Relaxed surfaces of WCr2O6 (P42/mnm)

Miller indices refer to the conventional cell with roughly a = 4.6 Å, c = 8.9 Å. A slab's termination, or an adsorbate's site, needn't be the most stable one. Unless it was free, the lattice is the bulk crystal's, which may come from another functional.

A (001) slab (8 Cr, 24 O and 4 W atoms), relaxed in r2SCAN:
36
Lattice="4.5874 0 0 0 4.5874 0 0 0 30.9152" pbc="T T F"
O 3.633 0.955 7.442
O 0.955 3.633 7.442
Cr 2.294 2.294 7.568
W 0 0 8.712
O 1.374 1.374 8.849
O 3.213 3.213 8.849
O 3.703 0.884 10.227
O 0.884 3.703 10.227
Cr 2.294 2.294 10.333
Cr 0 0 11.754
O 1.396 1.396 11.831
O 3.191 3.191 11.831
O 3.666 0.922 13.242
O 0.922 3.666 13.242
W 2.294 2.294 13.263
Cr 0 0 14.692
O 1.392 1.392 14.671
O 3.195 3.195 14.671
O 3.686 0.902 16.244
Cr 2.294 2.294 16.223
O 0.902 3.686 16.244
W 0 0 17.652
O 1.372 1.372 17.673
O 3.215 3.215 17.673
O 3.69 0.898 19.085
O 0.898 3.69 19.085
Cr 2.294 2.294 19.161
Cr 0 0 20.582
O 1.409 1.409 20.688
O 3.178 3.178 20.688
O 3.668 0.919 22.067
O 0.919 3.668 22.067
W 2.294 2.294 22.203
Cr 0 0 23.347
O 1.339 1.339 23.473
O 3.248 3.248 23.473

A (110) slab (16 Cr, 48 O and 8 W atoms), relaxed in r2SCAN:
72
Lattice="6.4875 0 0 0 8.8407 0 0 0 28.3562" pbc="T T F"
O 0 8.839 7.319
O 3.244 2.945 8.064
O 3.244 5.896 8.065
W 0 0 9.027
W 3.244 4.42 9.079
O 1.265 4.42 9.181
O 5.223 4.42 9.181
O 1.29 1.443 9.257
O 5.197 1.443 9.257
O 1.29 7.397 9.259
O 5.197 7.397 9.259
Cr 0 2.952 9.439
Cr 0 5.889 9.439
Cr 3.244 1.58 9.471
Cr 3.244 7.261 9.472
O 3.244 0 10.574
O 3.244 3.061 10.595
O 3.244 5.78 10.595
O 0 0 11.24
O 0 3.013 11.292
O 0 5.827 11.292
Cr 0 1.418 12.488
O 1.977 1.419 12.529
O 4.51 1.419 12.529
Cr 3.244 2.968 12.521
Cr 3.244 5.872 12.521
Cr 0 7.423 12.488
O 1.977 7.422 12.529
O 4.51 7.422 12.529
W 3.244 0 12.583
O 1.936 4.42 12.588
O 4.551 4.42 12.588
W 0 4.42 12.662
O 0 2.979 13.83
O 0 5.862 13.83
O 0 0 13.856
O 3.244 0 14.5
O 3.244 2.979 14.526
O 3.244 5.862 14.526
W 3.244 4.42 15.694
W 0 0 15.773
O 1.266 1.419 15.827
O 5.221 1.419 15.827
Cr 0 2.968 15.835
O 1.308 4.42 15.768
O 5.18 4.42 15.768
Cr 0 5.872 15.835
O 1.266 7.422 15.827
O 5.221 7.422 15.827
Cr 3.244 1.418 15.868
Cr 3.244 7.423 15.868
O 3.244 0 17.117
O 3.244 3.013 17.065
O 3.244 5.827 17.064
O 0 0 17.782
O 0 3.061 17.762
O 0 5.78 17.761
Cr 0 1.58 18.885
Cr 3.244 2.952 18.917
Cr 3.244 5.889 18.917
Cr 0 7.261 18.884
O 1.953 1.443 19.099
O 4.534 1.443 19.099
O 1.953 7.397 19.097
O 4.534 7.397 19.097
O 1.979 4.42 19.175
O 4.508 4.42 19.175
W 3.244 0 19.33
W 0 4.42 19.277
O 0 2.945 20.292
O 0 5.896 20.292
O 3.244 8.839 21.037

A (101) slab (12 Cr, 36 O and 6 W atoms), relaxed in r2SCAN:
54
Lattice="4.5874 0 0 0 9.96 0 0 0 25.788" pbc="T T F"
O 1.524 1.919 7.373
O 0.769 6.899 7.373
O 3.47 3.71 7.513
O 3.411 8.69 7.513
Cr 2.401 0.236 7.744
Cr 4.48 5.216 7.745
W 2.264 2.914 8.715
O 1.278 4.558 8.748
W 0.03 7.894 8.715
O 1.015 9.538 8.748
O 3.335 1.264 8.946
O 3.546 6.244 8.946
O 0.963 2.233 10.032
O 1.331 7.213 10.032
Cr 0.025 0.527 10.221
O 3.222 3.726 10.22
Cr 2.269 5.507 10.221
O 3.659 8.706 10.22
Cr 4.58 3.107 11.502
O 0.911 4.878 11.46
Cr 2.301 8.087 11.502
O 1.383 9.858 11.46
O 3.655 1.393 11.659
O 3.226 6.373 11.659
O 1.38 2.419 12.762
O 0.914 7.399 12.762
W 2.294 0.754 12.894
W 0 5.734 12.894
O 3.674 4.07 13.026
O 3.207 9.05 13.026
O 0.933 0.116 14.129
O 1.361 5.096 14.129
O 3.205 1.61 14.328
Cr 2.287 3.382 14.286
O 3.676 6.59 14.328
Cr 0.007 8.362 14.286
Cr 4.563 0.982 15.567
O 0.929 2.762 15.568
Cr 2.318 5.962 15.567
O 1.365 7.742 15.568
O 3.256 4.255 15.756
O 3.625 9.236 15.756
O 1.252 0.245 16.842
O 1.041 5.225 16.842
O 3.572 1.931 17.04
O 3.309 6.911 17.04
W 4.558 3.575 17.073
W 2.323 8.555 17.073
Cr 2.186 1.273 18.043
Cr 0.108 6.253 18.044
O 1.176 2.779 18.275
O 1.117 7.759 18.275
O 3.818 4.57 18.415
O 3.063 9.55 18.415

A (102) slab (16 Cr, 48 O and 8 W atoms), relaxed in r2SCAN:
72
Lattice="4.5874 0 0 0 12.741 0 0 0 27.7869" pbc="T T F"
O 3.524 10.48 7.352
O 3.686 7.853 7.944
Cr 2.422 11.894 8.082
O 1.57 0.863 8.21
O 3.212 5.168 8.412
W 4.408 9.363 8.536
O 1.018 10.978 8.802
O 3.566 2.551 8.912
Cr 2.395 6.675 8.936
O 1.368 8.448 9.194
Cr 4.392 4.178 9.376
O 3.336 12.554 9.517
W 2.286 1.568 9.738
O 0.884 5.83 9.875
O 3.628 9.798 10.089
O 1.322 3.079 10.256
Cr 0.068 11.564 10.497
O 3.184 7.141 10.586
O 0.952 0.452 10.85
Cr 2.22 8.777 11.018
O 3.652 4.505 11.114
O 3.187 1.765 11.494
W 0.006 6.111 11.539
O 1.379 10.496 11.494
O 0.853 7.777 11.916
Cr 2.279 3.427 12.019
O 3.653 11.85 12.15
Cr 4.562 0.801 12.485
O 1.357 5.134 12.451
O 3.144 9.213 12.713
O 0.889 2.5 13.016
W 2.271 10.903 13.128
O 3.673 6.466 13.163
O 1.366 12.494 13.503
Cr 4.556 8.217 13.64
O 3.186 3.799 13.711
Cr 2.262 5.467 14.147
O 0.892 9.885 14.076
O 3.66 1.19 14.284
O 1.379 7.218 14.624
W 4.565 2.781 14.659
O 3.183 11.184 14.77
O 0.85 4.471 15.073
Cr 2.268 0.143 15.302
O 3.65 8.55 15.336
O 1.359 1.835 15.637
Cr 4.573 10.257 15.768
O 3.147 5.907 15.871
W 2.3 7.573 16.248
O 3.673 3.188 16.293
O 0.893 11.919 16.293
O 1.358 9.179 16.673
Cr 4.514 4.908 16.769
O 3.245 0.491 16.937
O 0.89 6.544 17.201
Cr 2.361 2.12 17.29
O 3.616 10.606 17.531
O 1.334 3.886 17.698
O 3.178 7.854 17.912
W 4.58 12.116 18.049
O 1.042 1.13 18.27
Cr 2.099 9.507 18.411
O 3.662 5.236 18.593
Cr 0.101 7.009 18.851
O 1.272 11.134 18.875
O 3.312 2.706 18.985
W 2.115 4.322 19.251
O 0.918 8.517 19.375
O 3.864 0.08 19.577
Cr 0.129 1.79 19.705
O 1.392 5.831 19.843
O 1.231 3.204 20.434

A (110) slab (16 Cr, 48 O and 8 W atoms), relaxed in r2SCAN:
72
Lattice="6.4875 0 0 0 8.8407 0 0 0 27.0738" pbc="T T F"
O 0 0 7.39
O 0 2.983 7.36
O 0 5.858 7.36
W 0 4.42 8.445
Cr 0 1.416 8.525
O 2.008 4.42 8.53
O 4.479 4.42 8.53
Cr 0 7.425 8.525
O 2.013 1.387 8.556
O 4.474 1.387 8.556
O 2.013 7.454 8.557
O 4.474 7.454 8.557
Cr 3.244 2.969 8.785
Cr 3.244 5.872 8.785
W 3.244 0 8.9
O 0 3.029 9.881
O 0 5.811 9.881
O 0 0 9.953
O 3.244 0 10.698
O 3.244 2.987 10.662
O 3.244 5.854 10.662
W 0 0 11.831
Cr 0 2.972 11.775
Cr 0 5.868 11.775
O 1.279 1.424 11.899
O 5.209 1.424 11.899
O 1.32 4.42 11.88
O 5.168 4.42 11.88
O 1.278 7.417 11.899
O 5.209 7.417 11.899
Cr 3.244 1.486 12.009
W 3.244 4.42 11.995
Cr 3.244 7.355 12.009
O 3.244 3.014 13.233
O 3.244 5.827 13.233
O 3.244 0 13.251
O 0 0 13.823
O 0 3.014 13.84
O 0 5.827 13.84
Cr 0 1.486 15.065
W 0 4.42 15.079
Cr 0 7.355 15.065
W 3.244 0 15.242
O 1.965 1.424 15.174
O 4.522 1.424 15.174
O 1.924 4.42 15.193
O 4.563 4.42 15.193
O 1.965 7.417 15.174
O 4.522 7.417 15.174
Cr 3.244 2.972 15.299
Cr 3.244 5.868 15.299
O 0 0 16.376
O 0 2.987 16.412
O 0 5.854 16.412
O 3.244 0 17.121
O 3.244 3.029 17.193
O 3.244 5.811 17.193
W 0 0 18.174
Cr 0 2.969 18.289
Cr 0 5.872 18.289
O 1.231 1.387 18.517
Cr 3.244 1.416 18.549
O 5.257 1.387 18.517
O 1.235 4.42 18.543
O 5.252 4.42 18.543
Cr 3.244 7.425 18.549
O 1.23 7.454 18.517
O 5.257 7.454 18.517
W 3.244 4.42 18.629
O 3.244 0 19.683
O 3.244 2.983 19.714
O 3.244 5.858 19.714

A (201) slab (20 Cr, 60 O and 10 W atoms), relaxed in r2SCAN:
90
Lattice="4.5874 0 0 0 18.2668 0 0 0 27.1854" pbc="T T F"
O 0.543 6.364 7.34
O 0.759 9.055 8.03
Cr 4.457 4.699 8.13
O 3.504 3.139 8.247
O 1.546 1.312 8.457
W 0.2 7.51 8.717
O 0.651 11.898 8.774
O 3.509 5.944 9.078
O 1.306 4.231 9.213
Cr 2.389 17.98 9.238
O 3.387 16.453 9.349
Cr 0.065 10.331 9.441
W 2.261 2.568 9.537
O 0.87 14.727 9.54
O 3.57 8.562 9.737
O 1.374 7.076 10.007
O 3.331 1.021 10.145
Cr 0.082 12.99 10.111
O 0.982 17.569 10.319
Cr 2.334 5.389 10.531
O 3.605 11.445 10.608
W 0.015 15.858 10.638
O 1.366 9.938 10.771
O 3.246 3.717 10.869
O 0.978 2.232 10.976
Cr 2.339 8.257 11.258
O 3.626 14.369 11.259
Cr 0.037 0.558 11.53
O 1.365 12.674 11.451
O 3.27 6.605 11.721
O 0.948 5.107 11.854
W 2.318 11.092 12.02
O 3.699 17.137 11.951
O 1.366 15.615 12.092
Cr 0.021 3.391 12.241
O 3.24 9.503 12.469
O 0.956 7.841 12.59
Cr 2.291 14.004 12.617
O 3.684 1.753 12.762
O 1.412 0.264 12.891
W 0.036 6.243 13.105
O 3.217 12.272 13.159
O 0.96 10.747 13.339
Cr 2.348 16.812 13.287
O 1.412 3.002 13.635
O 3.706 4.65 13.551
O 3.254 15.172 13.847
Cr 0.054 9.107 13.899
O 0.924 13.647 14.026
W 2.329 1.409 14.081
O 3.706 7.388 14.295
O 1.39 5.899 14.424
Cr 4.584 11.915 14.568
O 3.25 18.078 14.596
O 0.947 16.416 14.717
Cr 2.315 4.261 14.945
O 3.66 10.304 15.094
O 1.406 8.782 15.234
W 0.025 14.827 15.165
O 3.242 2.545 15.331
O 0.976 1.047 15.464
Cr 2.33 7.094 15.656
O 3.659 13.245 15.734
O 1.332 11.549 15.927
Cr 0.045 17.662 15.927
O 3.272 5.42 16.21
O 0.953 3.935 16.316
O 3.66 15.981 16.414
W 2.309 10.061 16.547
O 1.312 14.473 16.578
Cr 0.041 2.263 16.655
O 3.276 8.35 16.866
O 1.037 6.631 17.041
Cr 2.375 12.929 17.074
O 3.667 0.576 17.179
O 1.276 17.357 17.449
W 4.555 5.084 17.648
O 3.164 11.192 17.645
Cr 2.359 15.588 17.745
O 1.094 9.465 17.837
Cr 0.095 7.939 17.948
O 3.6 3.421 17.972
O 1.215 1.708 18.107
O 2.945 14.02 18.411
W 2.494 0.142 18.468
O 3.84 6.34 18.729
O 1.21 4.513 18.938
Cr 2.163 2.953 19.055
O 3.052 16.864 19.155
O 2.837 1.288 19.846

A (100) slab (12 Cr, 36 O and 6 W atoms), relaxed in r2SCAN:
54
Lattice="4.5874 0 0 0 8.8407 0 0 0 28.0487" pbc="T T F"
O 0.675 1.396 7.304
O 0.632 4.42 7.332
O 0.675 7.445 7.304
W 0.204 0 8.343
Cr 0.048 3 8.308
Cr 0.048 5.84 8.308
O 3.601 1.378 9.099
O 3.601 7.462 9.099
O 3.608 4.42 9.178
O 1.417 0 9.687
O 1.375 2.99 9.692
O 1.375 5.851 9.692
Cr 2.37 1.476 10.572
W 2.303 4.42 10.578
Cr 2.37 7.365 10.572
O 3.284 0 11.474
O 3.239 3.006 11.459
O 3.239 5.835 11.459
O 0.957 1.421 11.991
O 0.957 4.42 11.973
O 0.957 7.419 11.991
W 0.052 0 12.868
Cr 0.035 2.961 12.884
Cr 0.035 5.88 12.884
O 3.712 1.414 13.765
O 3.693 4.42 13.785
O 3.712 7.426 13.765
O 1.399 0 14.263
O 1.418 3.006 14.284
O 1.418 5.835 14.284
Cr 2.329 1.46 15.165
W 2.345 4.42 15.18
Cr 2.329 7.381 15.165
O 3.251 0 16.076
O 3.251 2.999 16.057
O 3.251 5.842 16.057
O 0.945 1.415 16.59
O 0.99 4.42 16.574
O 0.945 7.426 16.59
W 0.01 0 17.47
Cr 0.076 2.945 17.476
Cr 0.076 5.896 17.476
O 3.669 1.43 18.356
O 3.711 4.42 18.361
O 3.669 7.411 18.356
O 1.314 0 18.871
O 1.307 5.799 18.95
O 1.307 3.042 18.95
Cr 2.342 1.42 19.74
W 2.497 4.42 19.706
Cr 2.342 7.421 19.74
O 2.926 0 20.717
O 2.969 3.025 20.744
O 2.969 5.816 20.744

A (103) slab (20 Cr, 60 O and 10 W atoms), relaxed in r2SCAN:
90
Lattice="4.5874 0 0 0 16.3571 0 0 0 26.2563" pbc="T T F"
O 3.232 0.528 7.43
O 3.374 5.941 7.449
O 3.649 8.707 7.43
O 3.509 14.119 7.448
O 3.766 3.295 7.486
O 3.115 11.474 7.485
Cr 2.444 1.963 8.193
Cr 2.511 7.499 8.185
Cr 4.438 10.141 8.193
Cr 4.371 15.678 8.185
W 4.436 4.738 8.325
W 2.446 12.917 8.324
O 1.405 3.634 8.84
O 0.89 11.813 8.84
O 0.985 6.254 8.855
O 1.309 14.433 8.854
O 0.9 0.899 8.972
O 1.393 9.077 8.972
O 3.2 2.083 9.921
O 3.681 10.262 9.921
O 3.663 4.791 9.956
O 3.233 7.566 9.964
O 3.219 12.97 9.956
O 3.648 15.744 9.964
W 0.019 0.916 10.627
Cr 2.231 3.62 10.626
W 2.274 9.095 10.627
Cr 0.062 11.798 10.625
Cr 0.055 6.405 10.66
Cr 2.239 14.584 10.659
O 0.869 2.452 11.353
O 1.393 5.228 11.449
O 0.931 7.952 11.397
O 1.425 10.631 11.353
O 0.9 13.406 11.448
O 1.362 16.13 11.396
O 3.687 0.923 12.323
O 3.194 9.102 12.322
O 3.164 3.699 12.422
O 3.685 6.385 12.384
O 3.717 11.878 12.422
O 3.196 14.563 12.383
Cr 4.581 2.514 13.139
W 2.294 5.238 13.128
Cr 0.007 7.961 13.117
Cr 2.3 10.693 13.139
W 0 13.416 13.128
Cr 2.287 16.139 13.117
O 1.424 6.776 13.834
O 0.87 14.955 13.834
O 1.393 1.374 13.934
O 0.902 4.091 13.873
O 0.9 9.552 13.934
O 1.392 12.269 13.873
O 3.194 5.248 14.808
O 3.687 13.426 14.808
O 3.656 2.524 14.86
O 3.719 8.023 14.903
O 3.225 10.702 14.86
O 3.163 16.202 14.903
W 2.313 1.381 15.629
Cr 4.532 4.07 15.597
Cr 2.356 6.856 15.631
W 4.568 9.559 15.629
Cr 2.349 12.249 15.597
Cr 4.525 15.034 15.631
O 0.907 0.213 16.335
O 1.354 2.909 16.292
O 0.925 5.684 16.3
O 1.387 8.392 16.335
O 0.939 11.088 16.292
O 1.369 13.862 16.3
O 3.194 1.398 17.284
O 3.687 9.577 17.285
O 3.603 4.221 17.402
O 3.183 6.841 17.416
O 3.279 12.399 17.401
O 3.698 15.019 17.416
W 0.152 5.737 17.932
W 2.142 13.915 17.931
Cr 0.15 0.334 18.063
Cr 2.077 2.976 18.071
Cr 2.144 8.512 18.063
Cr 0.217 11.154 18.071
O 0.939 1.768 18.826
O 1.215 4.535 18.808
O 0.822 7.18 18.771
O 1.355 9.947 18.826
O 1.08 12.713 18.808
O 1.473 15.359 18.77
